Relaxed structures from a DFT study of F at the coincidence interface of Rh(111) with Ti-terminated TiN(111)

They can include metastable forms and reference structures, such as a clean host or a free molecule. Learned potentials proposed many of the starting structures, and made any amorphous part.

A periodic cell (FN39Rh95Ti52), relaxed in r2SCAN with the first 42 atoms held:
187
Lattice="10.7495 0 0 -5.3747 9.3093 0 5.3747 -3.1031 22.6404" pbc="T T T"
N -0.007 6.211 18.443
N 8.236 -2.382 18.465
N 11.131 -1.672 18.489
N 14.062 -0.972 18.465
N 6.213 -0.243 18.474
N 9.096 0.505 18.489
N 11.999 1.18 18.489
N 4.157 1.887 18.52
N 7.029 2.67 18.52
N 9.928 3.368 18.465
N 2.043 4.051 18.474
N 4.915 4.766 18.52
N 7.847 5.515 18.474
Ti 10.742 0.004 19.644
Ti 12.8 -2.107 19.669
Ti 4.987 -1.451 19.657
Ti 7.885 -0.723 19.669
Ti 2.906 0.68 19.663
Ti 5.868 1.402 19.665
Ti 8.7 2.19 19.663
Ti 11.541 2.843 19.669
Ti 3.639 3.527 19.665
Ti 6.594 4.395 19.665
Ti 9.505 5.058 19.657
Ti 1.61 5.716 19.657
Ti 4.495 6.453 19.663
Rh 3.951 -0.752 21.787
Rh 6.628 -0.761 21.791
Rh 9.431 -0.79 21.755
Rh 12.085 -0.733 21.755
Rh 8.003 1.464 21.804
Rh 10.709 1.537 21.755
Rh 2.626 1.647 21.804
Rh 9.418 3.81 21.787
Rh 1.387 3.95 21.791
Rh 8.087 6.134 21.791
Rh -0.007 6.211 21.763
Rh 5.473 6.212 21.804
Rh 2.733 6.264 21.787
Rh 5.28 1.582 21.918
Rh 6.732 3.795 21.918
Rh 4.089 3.946 21.918
Rh -0.022 1.542 1.423
Rh 8.07 1.534 1.411
Rh 2.669 1.559 1.412
Rh 5.394 1.554 1.412
Rh -1.383 3.876 1.445
Rh 1.304 3.859 1.438
Rh 4.022 3.865 1.409
Rh 6.71 3.898 1.409
Rh 2.712 6.176 1.445
Rh 5.389 6.225 1.411
Rh -2.686 6.255 1.439
Rh 1.385 8.513 1.44
Rh 4.055 8.52 1.422
Rh -4.029 8.563 1.423
Rh -1.328 8.574 1.448
Rh 0.001 6.208 1.48
Rh 1.343 0.783 3.614
Rh 4.037 0.789 3.62
Rh 6.73 0.772 3.619
Rh 9.408 0.769 3.614
Rh -0.012 3.098 3.619
Rh 2.69 3.103 3.611
Rh 5.38 3.106 3.612
Rh 8.052 3.1 3.612
Rh -1.35 5.435 3.626
Rh 1.351 5.421 3.626
Rh 4.047 5.423 3.615
Rh 6.723 5.438 3.611
Rh 2.708 7.747 3.619
Rh -2.682 7.776 3.621
Rh 0.014 7.766 3.625
Rh 5.388 7.759 3.619
Rh 2.689 -0.001 5.811
Rh 5.396 0.008 5.797
Rh 8.089 0.002 5.804
Rh 10.76 -0.004 5.819
Rh 1.346 2.311 5.805
Rh 4.04 2.322 5.801
Rh 6.728 2.336 5.801
Rh 9.412 2.328 5.809
Rh 0 4.647 5.793
Rh 2.693 4.639 5.8
Rh 5.373 4.663 5.807
Rh 8.054 4.669 5.798
Rh -1.34 6.994 5.794
Rh 1.364 6.981 5.793
Rh 4.044 6.981 5.814
Rh 6.709 6.995 5.815
Rh 0.014 6.206 7.937
Rh 6.77 -0.767 7.968
Rh 9.429 -0.789 8.033
Rh 4.088 -0.749 7.969
Rh 2.718 1.542 7.999
Rh 10.736 1.536 8.019
Rh 5.408 1.563 7.994
Rh 8.061 1.57 7.999
Rh 1.337 3.839 7.972
Rh 4.041 3.853 7.989
Rh 6.703 3.89 7.976
Rh 9.377 3.903 7.975
Rh 2.707 6.168 7.983
Rh 8.04 6.252 7.972
Rh 12.095 -0.771 8.072
Rh 5.366 6.207 8.059
Rh 1.293 5.362 10.141
Rh -1.348 5.513 10.141
Rh 6.743 5.461 10.212
Rh 0.115 7.732 10.165
Rh 2.749 7.658 10.229
Rh -2.56 7.833 10.239
Rh 6.815 0.747 10.265
Rh 9.433 0.747 10.289
Rh 1.337 0.819 10.27
Rh 4.122 0.767 10.26
Rh 2.644 3.038 10.287
Rh -0.097 3.103 10.257
Rh 5.387 3.107 10.291
Rh 8.035 3.178 10.274
Rh 3.966 5.34 10.259
F 5.694 7.669 11.413
Ti 4.878 -1.391 12.406
Ti 7.835 -0.674 12.389
Ti 10.71 0.09 12.368
Ti 2.848 0.726 12.39
Ti 5.749 1.459 12.398
Ti 8.668 2.127 12.395
Ti 0.869 2.878 12.395
Ti 3.753 3.59 12.41
Ti 6.597 4.27 12.401
Ti 9.514 4.922 12.395
Ti 1.706 5.793 12.396
Ti 4.495 6.407 12.365
Ti 7.465 7.11 12.373
N 12.378 -0.502 13.549
N 0.44 4.553 13.547
N -1.66 6.647 13.539
N 1.205 7.432 13.545
N 9.49 -1.171 13.551
N 4.523 0.254 13.584
N 7.419 0.981 13.591
N 10.35 1.695 13.564
N 2.497 2.389 13.596
N 5.367 3.104 13.615
N 8.258 3.806 13.587
N 3.301 5.257 13.592
N 6.175 5.963 13.57
Ti -0.019 6.213 14.744
Ti 11.141 -1.67 14.767
Ti 3.293 -0.959 14.776
Ti 6.19 -0.225 14.772
Ti 9.085 0.501 14.789
Ti 11.993 1.194 14.795
Ti 4.133 1.904 14.787
Ti 7.019 2.641 14.786
Ti 9.928 3.336 14.774
Ti 2.074 4.07 14.771
Ti 4.944 4.776 14.785
Ti 7.846 5.483 14.776
Ti 2.877 6.942 14.781
N 12.799 -2.152 16.018
N 4.951 -1.43 16.015
N 7.845 -0.7 16.021
N 10.741 0.004 16.022
N 2.889 0.71 16.031
N 5.783 1.44 16.045
N 8.68 2.163 16.034
N 11.579 2.867 16.025
N 3.715 3.581 16.046
N 6.602 4.304 16.042
N 9.502 5.019 16.015
N 1.646 5.737 16.014
N 4.529 6.452 16.028
Ti 6.602 -1.899 17.272
Ti 9.493 -1.181 17.262
Ti 12.393 -0.487 17.262
Ti 4.545 0.235 17.284
Ti 7.447 0.969 17.281
Ti 10.339 1.681 17.267
Ti 2.474 2.376 17.282
Ti 5.368 3.11 17.314
Ti 8.264 3.836 17.283
Ti 0.414 4.542 17.271
Ti 3.291 5.253 17.288
Ti 6.18 5.978 17.28
Ti 9.084 6.681 17.274

A periodic cell (FN39Rh95Ti52), relaxed in r2SCAN with the first 42 atoms held:
187
Lattice="10.7495 0 0 -5.3747 9.3093 0 5.3747 -3.1031 22.6404" pbc="T T T"
N -0.007 6.211 18.443
N 8.236 -2.382 18.465
N 11.131 -1.672 18.489
N 14.062 -0.972 18.465
N 6.213 -0.243 18.474
N 9.096 0.505 18.489
N 11.999 1.18 18.489
N 4.157 1.887 18.52
N 7.029 2.67 18.52
N 9.928 3.368 18.465
N 2.043 4.051 18.474
N 4.915 4.766 18.52
N 7.847 5.515 18.474
Ti 10.742 0.004 19.644
Ti 12.8 -2.107 19.669
Ti 4.987 -1.451 19.657
Ti 7.885 -0.723 19.669
Ti 2.906 0.68 19.663
Ti 5.868 1.402 19.665
Ti 8.7 2.19 19.663
Ti 11.541 2.843 19.669
Ti 3.639 3.527 19.665
Ti 6.594 4.395 19.665
Ti 9.505 5.058 19.657
Ti 1.61 5.716 19.657
Ti 4.495 6.453 19.663
Rh 3.951 -0.752 21.787
Rh 6.628 -0.761 21.791
Rh 9.431 -0.79 21.755
Rh 12.085 -0.733 21.755
Rh 8.003 1.464 21.804
Rh 10.709 1.537 21.755
Rh 2.626 1.647 21.804
Rh 9.418 3.81 21.787
Rh 1.387 3.95 21.791
Rh 8.087 6.134 21.791
Rh -0.007 6.211 21.763
Rh 5.473 6.212 21.804
Rh 2.733 6.264 21.787
Rh 5.28 1.582 21.918
Rh 6.732 3.795 21.918
Rh 4.089 3.946 21.918
Rh -0.025 1.537 1.425
Rh 5.392 1.55 1.408
Rh 8.066 1.53 1.409
Rh 2.665 1.555 1.417
Rh -1.386 3.872 1.445
Rh 1.301 3.854 1.442
Rh 4.018 3.861 1.408
Rh 6.708 3.894 1.406
Rh -2.689 6.249 1.437
Rh 2.709 6.172 1.447
Rh 5.385 6.219 1.409
Rh 1.382 8.509 1.438
Rh 4.05 8.515 1.423
Rh -4.032 8.557 1.428
Rh -1.33 8.57 1.447
Rh -0.001 6.204 1.482
Rh 1.337 0.774 3.624
Rh 4.039 0.782 3.619
Rh 6.723 0.768 3.612
Rh 9.4 0.761 3.613
Rh -0.016 3.09 3.618
Rh 2.685 3.098 3.62
Rh 5.376 3.098 3.604
Rh 8.047 3.093 3.614
Rh -1.354 5.428 3.627
Rh 1.347 5.417 3.629
Rh 4.042 5.416 3.614
Rh 6.718 5.429 3.61
Rh 2.702 7.741 3.625
Rh -2.683 7.769 3.618
Rh 0.011 7.76 3.627
Rh 5.381 7.751 3.616
Rh 2.693 -0.007 5.802
Rh 5.397 -0.003 5.799
Rh 8.078 -0.007 5.811
Rh 10.744 -0.014 5.816
Rh 1.34 2.306 5.801
Rh 4.035 2.316 5.802
Rh 6.725 2.326 5.807
Rh 9.403 2.317 5.805
Rh -0.005 4.638 5.794
Rh 2.687 4.642 5.81
Rh 5.367 4.65 5.803
Rh 8.05 4.656 5.798
Rh -1.339 6.982 5.796
Rh 1.362 6.972 5.807
Rh 4.027 6.973 5.82
Rh 6.71 6.983 5.803
Rh 4.077 -0.767 7.97
Rh 6.757 -0.78 7.991
Rh 9.403 -0.814 8.048
Rh 12.113 -0.768 7.999
Rh 2.713 1.53 8.004
Rh 5.396 1.548 7.99
Rh 8.056 1.544 8.018
Rh 10.735 1.531 8.005
Rh 1.339 3.82 7.961
Rh 4.031 3.835 7.975
Rh 6.701 3.882 7.992
Rh 9.369 3.884 7.977
Rh 0.023 6.192 7.951
Rh 5.358 6.194 8.007
Rh 8.044 6.224 7.969
Rh 2.689 6.174 8.059
Rh -1.362 5.494 10.135
Rh 0.111 7.692 10.131
Rh 1.234 5.271 10.161
Rh 4.054 5.312 10.202
Rh 4.145 0.731 10.27
Rh 6.819 0.726 10.263
Rh 9.41 0.717 10.273
Rh 1.318 0.775 10.29
Rh 2.652 3.024 10.261
Rh -0.116 3.051 10.258
Rh 5.378 3.077 10.299
Rh 8.029 3.157 10.266
Rh 6.71 5.489 10.278
Rh -2.61 7.83 10.258
Rh 5.471 7.766 10.282
F 2.889 7.11 11.418
Ti 7.752 -0.539 12.297
Ti 4.875 -1.378 12.389
Ti 10.719 -0.004 12.405
Ti 2.843 0.741 12.382
Ti 5.723 1.469 12.407
Ti 8.687 2.136 12.387
Ti 0.865 2.872 12.397
Ti 3.745 3.612 12.399
Ti 6.601 4.261 12.407
Ti 9.507 4.94 12.397
Ti 1.644 5.768 12.402
Ti 4.622 6.442 12.379
Ti 7.414 7.138 12.405
N 9.476 -1.174 13.55
N -1.67 6.658 13.543
N 1.207 7.442 13.531
N 12.385 -0.491 13.563
N 4.511 0.261 13.587
N 7.42 0.993 13.585
N 10.351 1.684 13.564
N 2.493 2.398 13.593
N 5.361 3.114 13.619
N 8.26 3.811 13.59
N 0.422 4.543 13.553
N 3.302 5.288 13.559
N 6.193 5.95 13.596
Ti 11.154 -1.67 14.794
Ti 3.291 -0.952 14.772
Ti 6.187 -0.22 14.764
Ti 9.09 0.496 14.787
Ti 11.991 1.19 14.786
Ti 4.125 1.915 14.788
Ti 7.022 2.628 14.783
Ti 9.932 3.351 14.774
Ti 2.064 4.071 14.772
Ti 4.942 4.78 14.79
Ti 7.832 5.488 14.774
Ti -0.022 6.217 14.757
Ti 2.884 6.958 14.758
N 12.803 -2.15 16.025
N 4.951 -1.425 16.012
N 7.841 -0.696 16.016
N 10.739 0.006 16.022
N 2.889 0.714 16.034
N 5.78 1.443 16.045
N 8.679 2.161 16.032
N 11.579 2.869 16.025
N 3.711 3.586 16.043
N 6.601 4.304 16.046
N 9.505 5.018 16.015
N 1.644 5.743 16.009
N 4.526 6.455 16.028
Ti 6.602 -1.898 17.27
Ti 9.489 -1.182 17.261
Ti 12.392 -0.484 17.265
Ti 4.548 0.236 17.284
Ti 7.444 0.97 17.282
Ti 10.337 1.682 17.265
Ti 2.476 2.381 17.282
Ti 5.368 3.111 17.314
Ti 8.264 3.835 17.284
Ti 0.415 4.543 17.275
Ti 3.288 5.256 17.283
Ti 6.178 5.979 17.285
Ti 9.085 6.681 17.271

A periodic cell (FN39Rh96Ti52), relaxed in r2SCAN with the first 42 atoms held:
188
Lattice="10.7495 0 0 -5.3747 9.3093 0 5.3747 -3.1031 22.6404" pbc="T T T"
N -0.007 6.211 18.443
N 8.236 -2.382 18.465
N 11.131 -1.672 18.489
N 14.062 -0.972 18.465
N 6.213 -0.243 18.474
N 9.096 0.505 18.489
N 11.999 1.18 18.489
N 4.157 1.887 18.52
N 7.029 2.67 18.52
N 9.928 3.368 18.465
N 2.043 4.051 18.474
N 4.915 4.766 18.52
N 7.847 5.515 18.474
Ti 10.742 0.004 19.644
Ti 12.8 -2.107 19.669
Ti 4.987 -1.451 19.657
Ti 7.885 -0.723 19.669
Ti 2.906 0.68 19.663
Ti 5.868 1.402 19.665
Ti 8.7 2.19 19.663
Ti 11.541 2.843 19.669
Ti 3.639 3.527 19.665
Ti 6.594 4.395 19.665
Ti 9.505 5.058 19.657
Ti 1.61 5.716 19.657
Ti 4.495 6.453 19.663
Rh 3.951 -0.752 21.787
Rh 6.628 -0.761 21.791
Rh 9.431 -0.79 21.755
Rh 12.085 -0.733 21.755
Rh 8.003 1.464 21.804
Rh 10.709 1.537 21.755
Rh 2.626 1.647 21.804
Rh 9.418 3.81 21.787
Rh 1.387 3.95 21.791
Rh 8.087 6.134 21.791
Rh -0.007 6.211 21.763
Rh 5.473 6.212 21.804
Rh 2.733 6.264 21.787
Rh 5.28 1.582 21.918
Rh 6.732 3.795 21.918
Rh 4.089 3.946 21.918
Rh -0.031 1.545 1.405
Rh 8.06 1.538 1.399
Rh 2.662 1.563 1.4
Rh 5.387 1.557 1.4
Rh -1.394 3.878 1.435
Rh 1.297 3.861 1.43
Rh 4.015 3.867 1.401
Rh 6.702 3.9 1.401
Rh 2.707 6.177 1.437
Rh 5.382 6.225 1.4
Rh -2.695 6.257 1.43
Rh 1.378 8.517 1.43
Rh 4.047 8.522 1.406
Rh -4.035 8.566 1.405
Rh -1.334 8.579 1.436
Rh -0.007 6.212 1.473
Rh 1.328 0.788 3.585
Rh 4.026 0.799 3.601
Rh 6.716 0.781 3.6
Rh 9.397 0.771 3.586
Rh -0.026 3.095 3.6
Rh 2.678 3.104 3.601
Rh 5.367 3.109 3.6
Rh 8.038 3.1 3.602
Rh -1.365 5.438 3.607
Rh 1.342 5.423 3.607
Rh 4.039 5.427 3.602
Rh 6.708 5.441 3.6
Rh -2.697 7.787 3.601
Rh 0.002 7.774 3.607
Rh 2.702 7.754 3.601
Rh 5.378 7.768 3.586
Rh 2.675 0.014 5.785
Rh 5.382 0.02 5.772
Rh 8.073 0.012 5.782
Rh 10.742 0.006 5.787
Rh 1.331 2.315 5.784
Rh 4.027 2.328 5.8
Rh 6.712 2.339 5.8
Rh 9.393 2.326 5.786
Rh -0.016 4.646 5.754
Rh 2.684 4.64 5.772
Rh 5.36 4.659 5.799
Rh 8.034 4.667 5.772
Rh -1.36 7.002 5.754
Rh 1.353 6.988 5.754
Rh 4.033 6.987 5.786
Rh 6.697 7.001 5.783
Rh 6.762 -0.753 7.924
Rh 4.037 -0.735 7.922
Rh 1.324 3.833 7.924
Rh 9.36 3.88 7.923
Rh -0.008 6.212 7.869
Rh 2.702 6.183 7.922
Rh 8.014 6.248 7.924
Rh 9.412 -0.783 7.999
Rh 12.091 -0.751 7.999
Rh 2.693 1.556 8.002
Rh 5.387 1.572 7.994
Rh 8.048 1.571 8.003
Rh 10.722 1.553 7.999
Rh 4.025 3.86 7.993
Rh 6.687 3.896 7.993
Rh 5.359 6.201 8.002
Rh 1.352 5.385 9.96
Rh -1.405 5.453 9.961
Rh 0.031 7.805 9.96
Rh 1.308 0.8 10.298
Rh 4.101 0.768 10.283
Rh 6.776 0.753 10.285
Rh 9.399 0.751 10.298
Rh -0.096 3.137 10.259
Rh 2.623 3.068 10.284
Rh 5.368 3.11 10.298
Rh 8.028 3.185 10.284
Rh 3.974 5.377 10.282
Rh 6.704 5.509 10.287
Rh 2.703 7.676 10.257
Rh -2.629 7.828 10.26
Rh 5.395 7.782 10.299
F -0.008 6.209 11.824
Ti 4.852 -1.272 12.365
Ti 7.831 -0.683 12.412
Ti 10.741 0.002 12.415
Ti 2.838 0.742 12.4
Ti 5.754 1.467 12.416
Ti 8.68 2.099 12.399
Ti 0.852 2.869 12.412
Ti 3.753 3.594 12.414
Ti 6.596 4.262 12.416
Ti 9.419 4.849 12.366
Ti 1.833 5.746 12.368
Ti 4.584 6.479 12.401
Ti 7.419 7.137 12.413
N 9.493 -1.173 13.578
N 12.385 -0.488 13.578
N 4.52 0.279 13.611
N 7.42 0.977 13.608
N 10.348 1.674 13.578
N 2.496 2.394 13.607
N 5.367 3.107 13.636
N 8.24 3.788 13.613
N 0.435 4.53 13.569
N 3.341 5.255 13.612
N 6.186 5.951 13.608
N -1.683 6.669 13.569
N 1.227 7.432 13.569
Ti 11.148 -1.668 14.798
Ti 3.284 -0.945 14.789
Ti 6.195 -0.215 14.8
Ti 9.091 0.49 14.798
Ti 11.987 1.191 14.799
Ti 4.132 1.904 14.798
Ti 7.027 2.64 14.799
Ti 9.917 3.33 14.789
Ti 2.076 4.051 14.8
Ti 4.943 4.778 14.799
Ti 7.83 5.486 14.801
Ti -0.009 6.21 14.753
Ti 2.9 6.938 14.789
N 12.805 -2.15 16.029
N 4.952 -1.43 16.016
N 7.845 -0.705 16.029
N 10.742 0.005 16.036
N 2.889 0.714 16.044
N 8.68 2.157 16.045
N 11.577 2.869 16.029
N 9.505 5.017 16.016
N 1.646 5.736 16.016
N 4.534 6.451 16.045
N 5.781 1.438 16.056
N 3.714 3.585 16.056
N 6.607 4.3 16.056
Ti 6.602 -1.901 17.275
Ti 9.49 -1.181 17.271
Ti 12.395 -0.488 17.272
Ti 4.547 0.233 17.292
Ti 7.447 0.97 17.29
Ti 10.341 1.683 17.271
Ti 2.477 2.376 17.29
Ti 5.368 3.107 17.317
Ti 8.268 3.835 17.291
Ti 0.413 4.543 17.275
Ti 3.288 5.255 17.293
Ti 6.18 5.977 17.29
Ti 9.088 6.68 17.274

A periodic cell (FN39Rh95Ti52), relaxed in r2SCAN with the first 42 atoms held:
187
Lattice="10.7495 0 0 -5.3747 9.3093 0 5.3747 -3.1031 22.6404" pbc="T T T"
N -0.007 6.211 18.443
N 8.236 -2.382 18.465
N 11.131 -1.672 18.489
N 14.062 -0.972 18.465
N 6.213 -0.243 18.474
N 9.096 0.505 18.489
N 11.999 1.18 18.489
N 4.157 1.887 18.52
N 7.029 2.67 18.52
N 9.928 3.368 18.465
N 2.043 4.051 18.474
N 4.915 4.766 18.52
N 7.847 5.515 18.474
Ti 10.742 0.004 19.644
Ti 12.8 -2.107 19.669
Ti 4.987 -1.451 19.657
Ti 7.885 -0.723 19.669
Ti 2.906 0.68 19.663
Ti 5.868 1.402 19.665
Ti 8.7 2.19 19.663
Ti 11.541 2.843 19.669
Ti 3.639 3.527 19.665
Ti 6.594 4.395 19.665
Ti 9.505 5.058 19.657
Ti 1.61 5.716 19.657
Ti 4.495 6.453 19.663
Rh 3.951 -0.752 21.787
Rh 6.628 -0.761 21.791
Rh 9.431 -0.79 21.755
Rh 12.085 -0.733 21.755
Rh 8.003 1.464 21.804
Rh 10.709 1.537 21.755
Rh 2.626 1.647 21.804
Rh 9.418 3.81 21.787
Rh 1.387 3.95 21.791
Rh 8.087 6.134 21.791
Rh -0.007 6.211 21.763
Rh 5.473 6.212 21.804
Rh 2.733 6.264 21.787
Rh 5.28 1.582 21.918
Rh 6.732 3.795 21.918
Rh 4.089 3.946 21.918
Rh -0.03 1.546 1.42
Rh 8.062 1.539 1.409
Rh 2.662 1.563 1.41
Rh 5.387 1.559 1.405
Rh -1.392 3.88 1.445
Rh 1.297 3.863 1.439
Rh 4.016 3.869 1.406
Rh 6.702 3.901 1.406
Rh 2.706 6.18 1.446
Rh 5.382 6.228 1.409
Rh -2.693 6.258 1.439
Rh 1.377 8.517 1.439
Rh 4.047 8.525 1.421
Rh -4.036 8.567 1.421
Rh -1.334 8.578 1.445
Rh -0.006 6.213 1.484
Rh 1.333 0.791 3.611
Rh 4.029 0.799 3.611
Rh 6.716 0.784 3.61
Rh 9.396 0.776 3.612
Rh -0.023 3.103 3.615
Rh 2.681 3.107 3.612
Rh 5.368 3.111 3.611
Rh 8.04 3.106 3.613
Rh -1.365 5.439 3.627
Rh 1.344 5.425 3.628
Rh 4.037 5.428 3.612
Rh 6.709 5.441 3.611
Rh -2.692 7.784 3.615
Rh 0.002 7.778 3.628
Rh 2.697 7.755 3.615
Rh 5.378 7.767 3.612
Rh 2.682 0.014 5.804
Rh 5.383 0.022 5.798
Rh 8.07 0.015 5.802
Rh 10.742 0.009 5.811
Rh 1.333 2.322 5.804
Rh 4.032 2.329 5.812
Rh 6.713 2.346 5.813
Rh 9.395 2.337 5.806
Rh 2.685 4.644 5.797
Rh -0.014 4.655 5.782
Rh 5.359 4.659 5.812
Rh 8.036 4.67 5.797
Rh -1.354 7.001 5.782
Rh 1.349 6.989 5.783
Rh 4.028 6.987 5.805
Rh 6.7 7.001 5.803
Rh -0.007 6.216 7.924
Rh 6.746 -0.76 7.962
Rh 9.409 -0.782 8.011
Rh 4.061 -0.749 7.962
Rh 12.096 -0.749 8.01
Rh 2.709 1.565 8.016
Rh 5.394 1.58 8.025
Rh 8.037 1.585 8.017
Rh 10.723 1.561 8.011
Rh 1.323 3.856 7.962
Rh 4.028 3.857 8.024
Rh 6.682 3.901 8.026
Rh 9.366 3.914 7.963
Rh 2.677 6.177 7.962
Rh 5.356 6.188 8.015
Rh 8.034 6.243 7.962
Rh 1.278 5.389 10.123
Rh -1.363 5.524 10.132
Rh 0.071 7.744 10.125
Rh 4.082 0.758 10.216
Rh 8.052 3.178 10.217
Rh 3.975 5.404 10.216
Rh 6.802 0.716 10.252
Rh 1.309 0.805 10.302
Rh 9.401 0.753 10.303
Rh -0.116 3.121 10.271
Rh 2.575 3.073 10.252
Rh 6.73 5.552 10.252
Rh 2.733 7.668 10.271
Rh 5.399 7.786 10.302
Rh -2.634 7.861 10.272
F 5.368 3.11 11.222
Ti 4.876 -1.391 12.389
Ti 7.832 -0.677 12.406
Ti 10.74 0.002 12.413
Ti 2.859 0.738 12.381
Ti 5.756 1.459 12.383
Ti 8.671 2.119 12.38
Ti 0.856 2.863 12.407
Ti 3.744 3.595 12.383
Ti 6.603 4.269 12.383
Ti 9.506 4.929 12.39
Ti 1.718 5.781 12.389
Ti 4.572 6.462 12.382
Ti 7.412 7.135 12.407
N 0.438 4.552 13.535
N -1.667 6.653 13.536
N 1.205 7.425 13.535
N 9.488 -1.177 13.568
N 12.391 -0.491 13.568
N 4.532 0.255 13.575
N 7.413 0.978 13.589
N 10.346 1.68 13.568
N 2.501 2.399 13.588
N 8.253 3.808 13.576
N 3.315 5.256 13.575
N 6.187 5.944 13.589
N 5.367 3.107 13.652
Ti -0.009 6.21 14.742
Ti 11.142 -1.672 14.79
Ti 3.292 -0.96 14.771
Ti 6.187 -0.229 14.771
Ti 9.091 0.496 14.79
Ti 11.992 1.187 14.79
Ti 4.129 1.903 14.791
Ti 7.028 2.638 14.793
Ti 9.925 3.345 14.771
Ti 2.068 4.064 14.771
Ti 4.943 4.781 14.792
Ti 7.845 5.484 14.772
Ti 2.883 6.937 14.77
N 12.803 -2.152 16.022
N 4.952 -1.431 16.012
N 7.843 -0.703 16.022
N 10.742 0.004 16.026
N 2.892 0.71 16.033
N 5.783 1.438 16.043
N 8.681 2.162 16.033
N 11.579 2.868 16.022
N 3.713 3.582 16.043
N 6.605 4.303 16.043
N 9.504 5.017 16.012
N 1.645 5.736 16.012
N 4.529 6.449 16.033
Ti 6.602 -1.9 17.273
Ti 9.492 -1.184 17.264
Ti 12.397 -0.484 17.264
Ti 4.548 0.235 17.286
Ti 7.445 0.969 17.285
Ti 10.338 1.682 17.265
Ti 2.476 2.378 17.284
Ti 5.368 3.107 17.314
Ti 8.264 3.834 17.285
Ti 0.414 4.542 17.273
Ti 3.29 5.253 17.286
Ti 6.182 5.976 17.284
Ti 9.087 6.68 17.272
